Relaxed structures: Pt3Pd on amorphous HfO2

The learned potential PET-MAD made the oxide and the electrode by melting and quenching. DFT then relaxed the atoms toward forces of 0.1 eV/Å.

A periodic stack of oxide and electrode (Hf42O84Pd20Pt61), relaxed in r2SCAN:
207
Lattice="10.5 0 0 0 10.5 0 0 0 26.9285" pbc="T T T"
Hf 3.972 5.563 0.249
Hf 5.537 10.478 0.395
O 8.85 2.852 0.451
O 1.279 2.012 0.879
O 7.006 9.021 0.953
Hf 6.937 6.904 1.143
O 0.206 7.661 1.161
O 9.133 0.502 1.51
O 0.637 4.558 1.528
O 3.337 4.082 1.702
O 5.487 5.637 1.726
O 3.08 6.735 1.683
O 2 9.824 1.663
O 4.713 9.525 2.018
Hf 0 9.562 2.04
O 6.27 1.175 2.129
O 8.602 6.372 2.27
Hf 1.804 3.07 2.533
Hf 0.067 6.163 2.541
Hf 8.534 2.171 2.61
Hf 3.155 8.526 2.776
O 6.644 7.618 3.1
Hf 6.903 9.626 3.058
O 8.965 8.85 3.246
O 10.306 2.823 3.321
Hf 4.128 5.239 3.275
O 2.916 1.627 3.53
O 1.206 7.601 3.546
Hf 4.955 1.663 3.645
O 5.361 3.626 3.598
O 0.369 0.029 3.833
O 8.123 0.741 3.927
O 7.875 3.507 4.046
O 4.204 7.158 4.037
O 2.262 4.496 4.063
O 9.728 5.603 4.354
Hf 8.223 7.129 4.377
O 5.453 10.379 4.357
O 2.648 9.404 4.677
Hf 1.734 0.75 5.196
Hf 9.67 3.659 5.245
O 7.406 9.042 5.178
Hf 9.289 10.1 5.249
Hf 6.415 3.921 5.457
O 4.477 4.916 5.468
O 6.754 6.151 5.525
Hf 1.305 8.045 5.529
O 5.76 1.993 5.614
O 9.766 8.033 5.558
O 10.383 1.73 5.703
Hf 4.674 7.031 6.014
O 2.69 2.382 6.085
Hf 2.541 4.421 6.17
O 2.612 6.643 6.187
Hf 6.252 0.004 6.286
O 0.591 4.52 6.378
O 0.789 9.886 6.408
O 4.971 8.927 6.508
O 8.135 3.709 6.587
O 8.165 0.385 6.773
Pd 9.699 1.603 7.757
Pt 6.444 5.928 7.761
Pd 3.357 9.588 7.769
Pt 3.551 1.982 7.981
Pd 0.133 4.931 8.41
Pd 4.035 4.656 8.492
Pt 0.258 7.703 8.547
Pt 0.905 10.296 8.723
Pt 8.009 3.854 8.8
Pt 4.472 7.371 8.983
Pt 5.322 0.115 9.07
Pt 1.148 2.543 9.154
Pt 8.39 6.834 9.412
Pd 8.892 9.615 9.624
Pt 5.532 2.726 9.678
Pt 2.049 6.091 9.733
Pt 9.316 1.885 10.244
Pt 6.005 5.55 10.24
Pt 2.51 8.792 10.195
Pt 6.473 8.516 10.366
Pd 2.991 1.026 10.457
Pt 3.062 3.812 10.798
Pt 9.755 4.789 10.755
Pt 6.987 0.737 10.945
Pt 10.395 7.585 11.134
Pt 7.4 3.525 11.403
Pt 0.458 10.367 11.352
Pt 3.86 6.835 11.547
Pt 4.517 9.652 11.811
Pt 0.778 2.689 11.931
Pt 7.816 6.393 12.031
Pt 4.863 2.023 12.228
Pt 1.297 5.522 12.328
Pd 8.393 9.174 12.287
Pd 5.292 4.817 12.676
Pt 8.817 1.456 12.845
Pt 1.882 8.391 12.769
Pt 2.392 0.743 13.063
Pt 5.796 7.694 13.29
Pt 9.312 4.256 13.369
Pd 2.838 3.564 13.485
Pt 6.364 0.069 13.577
Pt 9.852 7.15 13.655
Pt 6.779 2.91 14.045
Pd 10.415 9.996 14.008
Pt 3.288 6.401 14.075
Pt 3.859 9.3 14.433
Pt 0.343 2.268 14.532
Pt 7.23 5.726 14.556
Pt 4.367 1.596 14.845
Pt 0.842 5.191 14.938
Pt 7.852 8.61 14.862
Pt 4.8 4.358 15.288
Pt 8.221 0.86 15.402
Pd 1.322 8.046 15.38
Pt 1.933 0.395 15.732
Pt 8.672 3.657 15.873
Pt 5.198 7.103 15.895
Pd 2.369 3.188 16.076
Pt 9.241 6.521 16.216
Pd 5.834 10.044 16.19
Pt 2.772 5.964 16.645
Pt 9.701 9.264 16.681
Pd 6.226 2.347 16.813
Pt 3.34 8.836 17.004
Pt 10.196 1.562 17.055
Pt 6.661 5.093 17.22
Pt 7.237 7.944 17.407
Pt 0.205 4.448 17.46
Pt 3.966 1.059 17.61
Pt 4.229 3.917 17.931
Pt 0.686 7.355 17.928
Pd 7.886 0.282 18.016
Pt 1.089 10.148 18.302
Pd 8.356 3.172 18.392
Pd 1.8 2.329 18.511
Pt 4.781 6.647 18.524
Pd 8.714 6.08 18.726
Pt 5.264 9.339 18.687
Pd 2.142 5.52 19.153
Pd 2.726 8.524 19.523
O 8.648 10.366 20.143
O 6.293 1.89 20.215
Hf 4.575 2.822 20.231
O 6.027 9.016 20.577
O 7.929 6.52 20.688
O 0.563 5.06 20.752
O 5.101 6.553 20.759
O 3.234 4.363 20.864
Hf 10.464 10.346 20.909
Hf 6.925 0.236 21.047
Hf 1.464 3.287 21.005
O 0.068 1.84 21.29
O 3.158 1.816 21.287
O 1.958 9.751 21.456
O 5.624 3.959 21.732
Hf 9.518 5.863 21.692
Hf 6.593 7.537 21.815
O 10.214 8.256 21.755
Hf 4.281 5.476 22.242
O 8.904 3.986 22.311
O 7.758 1.444 22.545
O 5.313 0.394 22.618
Hf 1.62 8.031 22.572
Hf 3.366 0.298 22.677
O 2.506 6.26 22.758
O 7.395 9.329 22.767
Hf 7.082 3.31 22.856
O 10.075 0.117 22.997
O 1.229 3.344 23.036
O 8.235 6.888 23.238
O 3.366 8.861 23.348
Hf 10.008 2.183 23.415
O 0.118 6.106 23.423
O 5.295 6.95 23.388
Hf 9.231 8.762 23.717
O 3.686 4.229 23.862
O 0.81 8.592 24.247
Hf 6.757 0.462 24.25
Hf 1.684 5.004 24.276
O 2.887 1.125 24.439
O 5.811 2.378 24.363
O 7.297 4.568 24.403
O 8.335 2.133 24.749
O 10.073 3.954 24.82
Hf 8.989 5.794 24.929
Hf 4.3 8.007 24.997
O 8.373 10.02 25.071
Hf 3.964 2.756 25.221
O 5.453 9.698 25.351
O 0.309 1.61 25.483
O 2.855 6.512 25.544
O 9.373 7.677 25.503
O 2.288 3.785 25.948
O 0.468 5.746 26.032
Hf 7.138 3.467 26.085
O 2.719 9.036 26.093
Hf 0.904 7.79 26.184
Hf 9.115 0.81 26.409
Hf 2.008 0.409 26.529
O 6.911 1.213 26.456
O 5.172 3.909 26.456
O 5.305 7.019 26.512
Hf 0.35 3.57 26.681
O 7.854 5.391 26.685
O 3.914 1.192 26.841
O 0.173 9.857 26.761

A periodic stack of oxide and electrode (Hf42O84Pd20Pt61), relaxed in r2SCAN:
207
Lattice="10.5 0 0 0 10.5 0 0 0 26.6596" pbc="T T T"
O 0.89 0.851 0.019
Hf 5.632 3.08 0.094
O 9.417 8.035 0.15
O 6.887 8.797 0.175
Hf 7.804 0.089 0.297
O 4.796 1.169 0.262
O 7.348 1.971 0.706
O 1.185 5.689 0.979
Hf 2.639 7.447 0.962
O 3.978 9.035 1.08
O 4.216 3.285 1.498
O 9.421 10.455 1.593
O 2.604 0.909 1.721
O 9.686 3 1.717
O 6.978 6.692 1.72
O 6.483 4.08 1.832
O 4.305 6.559 1.818
Hf 5.676 8.307 1.822
Hf 0.603 1.358 1.975
Hf 9.996 8.411 2.024
O 6.374 10.238 2.124
Hf 4.504 1.28 2.343
O 1.473 8.37 2.31
O 9.528 6.459 2.439
Hf 0.103 4.682 2.462
Hf 7.815 2.869 2.692
Hf 4.658 4.809 2.763
O 1.35 3.047 2.927
O 8.372 8.562 3.175
O 6.287 1.727 3.547
Hf 7.746 6.542 3.634
O 8.682 4.463 3.74
O 2.901 5.206 3.651
O 3.884 0.037 3.839
O 0.833 0.433 3.837
O 3.98 2.701 3.941
O 6.068 8.106 3.907
O 8.759 1.415 3.992
Hf 7.438 10.304 3.962
O 5.972 5.275 4.252
O 0.652 5.091 4.414
Hf 2.221 3.4 4.724
Hf 2.195 9.588 4.676
O 0.853 7.98 4.755
O 3.432 7.834 4.872
Hf 2.118 6.358 5.206
O 8.806 6.756 5.336
O 8.9 9.709 5.371
Hf 10.043 0.95 5.54
Hf 4.594 1.276 5.471
O 6.144 10.305 5.487
O 0.198 2.934 5.636
Hf 5.152 8.533 5.747
Hf 9.601 4.784 5.841
O 3.38 4.896 6.031
O 2.772 1.998 6.079
Hf 9.967 8.181 6.249
O 0.852 9.991 6.215
O 3.623 9.962 6.221
O 5.572 2.794 6.288
O 7.671 4.432 6.292
Hf 5.656 4.826 6.261
O 5.94 6.854 6.479
O 0.493 6.272 6.609
Pt 8.656 1.42 7.923
Pt 0.3 3.093 7.951
Pd 2.955 5.184 8.125
Pt 2.936 2.508 8.165
Pt 7.236 6.963 8.21
Pd 2.993 9.434 8.184
Pt 5.885 2.313 8.305
Pt 8.075 3.99 8.332
Pt 8.201 9.401 8.299
Pd 0.247 10.046 8.251
Pd 10.193 5.712 8.524
Pt 5.654 9.056 8.675
Pt 5.644 4.962 9.114
Pt 1.124 7.733 9.354
Pt 4.248 0.715 9.709
Pd 3.999 7.254 9.658
Pd 1.391 1.214 9.923
Pt 6.866 0.545 10.078
Pt 9.051 7.641 10.082
Pt 8.631 2.455 10.542
Pt 0.485 3.619 10.474
Pt 2.139 5.634 10.474
Pt 9.548 10.376 10.488
Pd 3.117 3.093 10.674
Pt 8.757 5.114 10.655
Pt 2.457 9.42 10.739
Pd 6.562 6.92 10.803
Pt 5.767 2.899 10.873
Pt 5.019 9.146 11.482
Pt 4.471 5.244 11.623
Pt 0.283 8.357 12.031
Pt 7.668 9.12 11.96
Pt 3.482 0.766 12.347
Pt 0.846 0.605 12.425
Pd 6.885 4.742 12.522
Pt 0.561 5.642 12.544
Pd 2.866 7.382 12.467
Pt 6.109 0.882 12.692
Pt 8.741 0.923 12.83
Pt 1.541 3.113 12.937
Pt 9.314 3.575 12.857
Pd 8.637 6.772 12.888
Pt 4.564 2.987 13.318
Pt 5.523 7.15 13.261
Pt 3.066 5.045 13.968
Pt 3.936 9.3 14.128
Pt 7.154 2.854 14.312
Pt 9.178 9.055 14.279
Pt 1.345 9.376 14.262
Pd 6.549 9.297 14.43
Pd 10.437 1.841 14.736
Pt 2.668 1.204 14.824
Pd 1.306 6.844 14.776
Pt 9.538 5.214 14.905
Pt 5.632 4.947 14.956
Pd 7.482 6.837 15.235
Pt 5.394 1.169 15.411
Pt 4.047 6.994 15.547
Pt 8.083 0.77 15.56
Pt 1.277 4.042 15.711
Pt 3.819 3.263 16.076
Pt 8.811 3.224 16.394
Pt 10.416 10.048 16.397
Pt 9.911 7.463 16.487
Pt 4.95 9.123 16.7
Pt 2.322 8.829 16.761
Pd 7.839 9.044 17.002
Pt 1.259 1.717 17.126
Pt 2.108 6.22 17.253
Pt 6.158 7.048 17.485
Pt 3.599 0.642 17.682
Pt 7.062 4.586 17.714
Pt 10.207 5.055 17.663
Pt 6.387 0.554 17.775
Pt 4.414 5.234 17.758
Pd 9.158 1.158 18.027
Pt 5.066 2.795 18.212
Pd 2.048 3.872 18.447
Pt 8.475 6.956 18.607
Pd 1.089 10.076 18.744
Pd 0.476 7.446 18.928
O 9.104 2.395 19.699
O 6.702 10.236 19.765
Hf 8.556 4.522 19.983
O 1.844 2.561 20.182
O 5.506 2.358 20.282
Hf 3.557 1.618 20.383
Hf 7.444 1.473 20.534
O 4.758 7.82 20.571
O 7.949 6.358 20.66
O 0.733 0.158 20.786
O 5.193 5.109 20.82
O 2.325 5.542 20.886
O 0.024 7.386 21.001
O 10.279 4.241 21.05
Hf 0.164 2.119 21.159
Hf 5.493 9.494 21.166
O 3.755 10.371 21.185
O 7.509 3.497 21.365
Hf 3.93 6.395 21.622
Hf 0.618 9.066 21.931
O 8.94 1.145 22.016
Hf 5.557 3.662 22.022
Hf 0.735 5.743 21.983
O 6.421 0.78 22.197
O 3.83 2.482 22.246
O 2.149 7.784 22.421
Hf 7.938 7.079 22.531
O 6.466 8.587 22.753
O 9.308 8.665 22.841
O 1.043 2.266 22.971
O 4.112 4.768 23.114
O 9.247 5.619 23.108
O 6.633 5.602 23.369
O 4.377 7.274 23.641
Hf 7.701 1.232 23.698
O 1.602 4.954 23.65
O 6.63 2.938 23.901
Hf 2.776 3.205 23.853
O 0.928 9.763 23.889
Hf 8.155 4.386 24.316
O 9.144 2.631 24.386
Hf 2.577 8.072 24.41
O 0.603 7.166 24.594
O 7.959 7.694 24.704
Hf 5.873 8.75 24.74
Hf 0.422 1.543 24.848
Hf 4.941 5.575 24.785
Hf 9.844 8.701 24.843
O 2.609 1.414 24.867
O 4.011 9.485 24.949
O 6.711 0.093 25.045
O 9.196 0.179 25.255
O 4.211 3.759 25.419
O 1.061 3.387 25.508
Hf 0.848 5.353 25.603
O 2.91 6.417 25.707
O 6.716 4.784 25.863
O 9.249 5.33 25.856
O 5.676 7.07 25.916
O 1.872 8.828 26.265
Hf 2.951 0.181 26.436
Hf 7.707 6.685 26.505

A periodic stack of oxide and electrode (Hf42O84Pd20Pt61), relaxed in r2SCAN:
207
Lattice="10.5 0 0 0 10.5 0 0 0 26.5601" pbc="T T T"
O 0.581 0.826 0.145
Hf 2.663 7.303 0.132
Hf 2.382 10.344 0.06
O 5.537 0.966 0.268
Hf 0.461 4.83 0.458
Hf 6.041 9.576 0.556
O 9.004 5.813 0.727
O 6.457 5.436 1.006
O 7.545 2.534 1.125
O 7.035 7.91 1.148
Hf 9.548 1.45 1.434
O 9.806 3.501 1.445
O 4.312 2.97 1.51
O 1.177 6.496 1.565
O 3.901 6.536 1.599
O 2.312 8.908 1.594
O 3.038 0.753 1.798
O 2.037 4.032 1.775
Hf 7.997 4.471 2.023
O 9.581 9.877 2.062
Hf 5.812 1.809 2.173
Hf 0.334 8.31 2.175
O 4.872 9.018 2.23
O 6.926 0.051 2.296
Hf 5.681 7.115 2.491
O 0.712 1.596 2.575
Hf 2.721 2.463 2.993
Hf 2.735 5.629 3.046
Hf 3.285 9.809 3.286
O 6.73 3.178 3.387
O 8.852 1.458 3.537
O 6.634 5.627 3.481
O 9.115 4.967 3.734
O 9.54 7.818 3.691
Hf 8.197 9.751 3.676
O 4.565 1.23 3.757
O 3.822 4.119 3.826
O 1.523 8.738 3.771
O 7.006 8.15 3.948
O 4.171 6.797 4.117
O 1.308 3.271 4.382
O 1.296 6.087 4.376
O 2.178 0.735 4.463
Hf 0.247 1.388 4.494
Hf 7.924 6.476 4.854
Hf 7.659 2.547 5.05
Hf 5.45 4.699 5.089
O 9.889 9.996 5.077
O 6.958 0.494 5.2
Hf 0.105 4.659 5.171
O 4.287 9.434 5.166
Hf 0.573 7.994 5.392
O 9.64 2.773 5.652
O 7.484 4.515 5.673
Hf 4.878 0.894 5.808
O 5.725 2.757 5.784
O 6.109 6.591 5.895
O 9.712 6.481 5.973
Hf 4.25 7.582 6.051
O 2.293 7.704 6.316
O 3.954 5.179 6.402
O 3.381 2.115 6.528
Pd 1.864 0.686 6.78
O 1.069 4.415 6.995
Pt 10.094 9.882 7.225
Pt 7.417 0.237 7.329
Hf 2.924 3.864 7.415
Pt 9.287 2.048 7.56
Pd 9.924 7.18 8.014
Pt 7.56 8.32 8.328
Pt 5.25 9.526 8.388
Pt 10.239 4.433 8.663
Pd 7.747 5.669 8.758
Pt 5.383 6.926 8.895
Pt 5.618 1.593 8.986
Pt 3.069 0.315 9.07
Pd 0.766 1.768 9.182
Pt 3.076 8.175 9.234
Pt 5.559 4.287 9.305
Pt 7.837 3.031 9.422
Pt 0.757 9.461 9.455
Pt 8.709 0.456 9.642
Pt 3.275 5.547 9.681
Pt 3.464 2.85 9.88
Pt 0.969 6.745 10.087
Pd 9.126 8.119 10.448
Pt 1.319 4.091 10.827
Pt 6.769 9.467 10.845
Pt 9.363 5.234 11.025
Pd 4.511 0.415 11.213
Pt 7.015 6.617 11.239
Pt 9.675 2.417 11.444
Pt 1.917 1.372 11.477
Pt 4.674 7.858 11.488
Pd 2.273 9.12 11.688
Pt 7.21 3.834 11.78
Pt 10.249 10.274 11.866
Pt 4.853 5.046 11.952
Pt 2.499 6.365 12.284
Pd 0.116 7.612 12.602
Pt 5.271 2.421 12.764
Pt 2.793 3.616 13.018
Pt 8.239 8.823 13.025
Pt 0.4 4.904 13.302
Pt 8.476 0.896 13.404
Pt 5.868 10.235 13.374
Pt 8.466 6.121 13.501
Pt 3.271 0.861 13.691
Pd 0.682 2.029 13.762
Pt 6.077 7.407 13.75
Pt 8.76 3.442 13.922
Pd 3.692 8.586 13.927
Pt 1.178 9.76 14.11
Pt 6.278 4.602 14.199
Pt 3.894 5.829 14.471
Pt 1.534 7.133 14.842
Pt 6.72 1.923 14.989
Pt 4.181 3.091 15.284
Pt 9.636 8.335 15.268
Pt 1.807 4.43 15.599
Pt 7.264 9.722 15.59
Pd 9.935 0.449 15.671
Pt 9.873 5.693 15.803
Pt 4.786 0.358 15.904
Pt 2.069 1.587 16.096
Pt 7.478 6.905 16.055
Pt 10.155 3.013 16.189
Pt 5.111 8.131 16.265
Pt 2.665 9.309 16.337
Pd 7.787 4.097 16.422
Pt 5.324 5.354 16.65
Pd 3.032 6.584 17.064
Pd 8.088 1.533 17.257
Pt 5.699 2.666 17.475
Pd 0.702 7.901 17.461
Pt 8.784 9.521 17.684
Pd 3.371 3.879 17.859
Pd 0.791 10.477 17.934
Pt 0.889 5.286 17.995
Pd 3.641 0.807 18.266
Pt 1.044 2.55 18.337
Pd 8.944 6.901 18.351
Pt 6.686 8.377 18.503
Pd 7.009 5.136 18.551
Pt 4.044 8.443 18.646
O 0.982 6.024 19.944
O 0.657 9.819 19.887
O 3.874 4.107 20.034
O 6.222 6.108 20.252
O 1.058 2.603 20.429
O 9.266 7.763 20.421
O 6.475 2.688 20.532
O 2.97 7.919 20.497
Hf 4.492 2.234 20.578
O 9.174 4.422 20.828
Hf 0.747 7.983 20.812
O 5.697 0.308 20.936
Hf 4.089 5.945 20.922
Hf 0.614 4.43 21.097
Hf 7.407 7.772 21.088
O 3.021 0.676 21.224
Hf 7.225 4.5 21.208
Hf 4.224 9.497 21.225
Hf 0.607 0.763 21.298
O 9.159 1.11 21.576
Hf 7.23 1.291 21.975
O 2.482 5.432 22.074
O 5.042 7.722 22.129
O 5.275 4.984 22.194
O 7.843 6.245 22.33
O 1.088 9.435 22.277
O 7.548 9.308 22.373
O 4.582 2.273 22.579
O 0.246 7.135 22.734
O 7.228 3.292 22.901
O 1.315 1.746 23.055
O 0.241 4.441 23.101
O 4.205 9.848 23.277
Hf 3.215 1.109 23.486
Hf 9.333 5.864 23.716
O 6.979 0.846 23.934
Hf 5.771 4.433 24.021
Hf 1.968 5.241 24.075
Hf 4.656 8.01 24.182
Hf 0.649 8.65 24.184
O 3.652 4.147 24.3
O 9.877 10.25 24.258
O 2.692 7.289 24.416
Hf 8 9.549 24.357
O 1.915 10.243 24.602
O 8.913 7.697 24.708
O 7.792 5.079 24.808
Hf 0.326 1.633 24.89
O 5.47 6.266 24.909
O 0.296 5.891 25.215
O 6.376 8.576 25.205
O 3.198 1.574 25.515
O 9.095 2.253 25.514
O 5.582 3.218 25.604
O 1.267 3.39 25.609
Hf 7.108 1.857 25.725
O 4.001 8.876 26.117
O 2.588 5.361 26.189
Hf 7.341 6.541 26.165
Hf 3.492 3.438 26.269
O 1.011 8.525 26.252
O 7.832 10.457 26.266

A periodic stack of oxide and electrode (Hf42O84Pd20Pt61), relaxed in r2SCAN:
207
Lattice="10.5 0 0 0 10.5 0 0 0 26.7819" pbc="T T T"
O 10.4 0.252 0.06
Hf 3.665 7.24 0.131
O 5.458 0.599 0.322
Hf 3.867 2.046 0.359
Hf 7.715 7.352 0.361
O 9.435 6.063 0.65
O 1.976 1.367 0.823
O 8.15 0.305 0.895
O 4.439 5.529 0.907
O 3.555 9.216 0.86
O 1.773 6.795 1.066
O 9.983 3.143 1.17
O 5.662 7.666 1.233
Hf 7.043 1.924 1.323
O 5.365 3.132 1.292
O 7.066 5.467 1.323
Hf 5.41 9.602 1.704
O 1.249 9.573 1.896
Hf 9.691 9.654 1.888
Hf 8.988 4.662 2.004
O 7.965 8.394 2.195
O 3.781 1.557 2.53
O 7.793 3.126 2.736
O 6.397 0.585 2.798
Hf 5.663 5.925 2.787
Hf 1.895 6.009 2.904
O 2.426 4.129 3
Hf 2.418 0.149 3.161
O 9.698 0.548 3.238
O 3.782 6.713 3.212
O 0.05 5.015 3.261
O 4.363 9.646 3.435
O 10.051 8.281 3.643
O 7.844 5.647 3.679
Hf 3.846 2.972 4.045
O 5.491 4.223 4.032
O 5.976 7.449 4.149
O 1.759 1.738 4.22
Hf 8.042 7.725 4.183
Hf 0.833 3.541 4.519
Hf 5.913 0.213 4.738
O 2.251 9.266 4.737
Hf 7.485 3.674 4.753
O 1.781 6.704 4.811
O 9.489 2.789 4.858
Hf 3.961 7.995 4.927
O 7.743 9.678 4.881
Hf 9.099 0.758 5.042
O 4.53 1.591 5.271
O 7.221 1.728 5.325
Hf 0.502 8.324 5.429
O 2.713 3.952 5.525
O 9.11 7.326 5.849
O 5.056 9.339 5.941
O 10.475 10.2 6.047
O 0.355 4.68 6.145
O 7.901 4.731 6.337
O 3.739 6.868 6.595
Hf 2.24 5.53 6.72
Hf 9.418 5.738 7.055
O 0.808 7.067 7.109
Pd 4.42 0.411 7.224
Pd 1.676 0.556 7.238
Pd 3.648 7.04 8.886
Pd 3.595 4.396 8.983
Pt 3.4 1.827 9.092
Pt 0.962 4.494 9.135
Pt 0.998 7.153 9.148
Pt 6.11 1.7 9.23
Pd 6.268 6.962 9.239
Pt 3.482 9.645 9.208
Pt 0.769 1.902 9.259
Pt 6.236 4.333 9.294
Pt 6.16 9.603 9.262
Pt 0.8 9.754 9.304
Pt 8.686 1.716 9.419
Pt 8.831 4.377 9.415
Pt 8.837 7.032 9.429
Pt 8.687 9.653 9.511
Pt 2.434 5.751 11.189
Pt 2.324 8.35 11.233
Pt 5.047 0.369 11.296
Pd 2.267 0.496 11.318
Pt 4.988 3 11.268
Pt 2.348 3.122 11.263
Pt 5.051 5.661 11.27
Pd 4.964 8.273 11.257
Pt 10.295 5.718 11.429
Pt 10.185 8.367 11.433
Pt 9.971 0.481 11.531
Pt 7.579 2.926 11.504
Pt 10.204 3.085 11.45
Pt 7.643 5.633 11.551
Pt 7.514 8.396 11.647
Pt 3.849 1.701 13.289
Pt 3.968 4.35 13.319
Pt 3.92 6.982 13.326
Pt 3.804 9.608 13.322
Pt 1.02 1.745 13.43
Pt 1.181 4.379 13.44
Pt 1.118 9.607 13.445
Pt 1.261 7.005 13.464
Pt 8.654 1.644 13.622
Pt 8.866 4.265 13.646
Pt 6.52 6.797 13.593
Pt 9.123 6.918 13.619
Pd 8.948 9.562 13.648
Pd 6.386 10.312 13.556
Pt 6.305 3.134 13.824
Pt 2.741 3.059 15.312
Pt 5.259 8.371 15.277
Pt 2.591 0.402 15.392
Pd 2.888 5.671 15.382
Pd 2.689 8.289 15.519
Pt 10.399 0.331 15.623
Pt 5.24 1.421 15.573
Pd 10.378 2.998 15.626
Pt 0.034 5.622 15.58
Pt 7.87 8.128 15.698
Pd 0.019 8.224 15.733
Pt 7.735 0.313 15.854
Pt 7.921 5.475 15.934
Pt 7.768 2.901 16.026
Pt 5.472 4.397 16.067
Pt 6.036 6.757 17.213
Pt 1.475 1.696 17.432
Pt 1.617 4.368 17.375
Pt 6.301 9.382 17.524
Pt 1.57 6.927 17.606
Pt 4.021 0.326 17.689
Pd 4.002 2.933 17.735
Pd 1.496 9.56 17.715
Pt 9.169 1.284 17.816
Pt 3.9 5.556 17.933
Pt 3.916 8.224 17.984
Pd 9.007 9.004 18.008
Pd 6.415 1.549 18.1
Pt 9.82 5.629 18.162
Pd 7.641 4.214 18.415
Pd 7.686 7.053 19.141
Pd 0.383 3.353 19.306
O 0.284 8.865 19.46
Pt 2.637 1.621 19.741
O 9.701 1.677 19.797
Hf 0.478 0.152 20.265
O 5.973 1.914 20.289
O 4.355 8.251 20.354
Hf 0.465 6.985 20.461
O 8.009 3.627 20.567
O 2.193 5.833 20.553
Hf 7.878 1.525 20.748
O 6.298 5.951 20.711
Hf 4.333 6.228 20.72
O 8.882 7.438 20.916
O 3.974 4.163 21.121
O 6.817 10.003 21.173
O 3.695 0.742 21.296
Hf 1.933 3.994 21.446
O 9.333 10.37 21.412
O 10.238 5.347 21.573
Hf 8.082 5.378 21.567
Hf 4.862 9.602 21.727
Hf 4.853 2.494 21.84
O 1.209 7.898 22.014
O 1.228 0.4 22.131
Hf 8.083 8.841 22.281
O 8.27 1.777 22.678
O 0.441 2.98 22.742
O 4.199 6.767 22.71
O 7.53 6.917 22.963
O 3.089 2.756 23.097
O 6.071 3.35 23.071
Hf 10.142 1.063 23.223
O 2.011 5.143 23.178
O 3.29 9.228 23.177
O 4.951 0.758 23.319
O 6.117 8.944 23.344
O 8.443 4.43 23.448
Hf 2.796 0.685 23.462
Hf 2.261 7.417 23.614
Hf 10.392 4.774 23.658
O 9.137 9.714 23.837
Hf 5.848 6.955 24.098
O 0.2 6.736 24.215
Hf 7.475 2.724 24.33
O 1.181 0.793 24.721
Hf 3.238 4.217 24.668
O 4.899 5.319 24.831
O 7.053 0.825 24.978
O 9.415 1.892 25.029
Hf 5.43 10.133 25.034
O 4.627 8.089 25.326
O 3.515 0.417 25.518
O 2.558 6.072 25.474
O 1.754 8.356 25.543
O 4.78 3.033 25.578
O 0.209 4.48 25.604
O 6.991 6.207 25.653
Hf 8.674 10.233 25.757
O 7.023 8.973 26.004
O 2.369 3.236 26.151
Hf 0.483 6.614 26.19
Hf 0.45 2.439 26.448
O 7.415 3.216 26.385
Hf 5.871 4.583 26.536
Hf 1.837 10.071 26.596
O 9.501 8.394 26.656
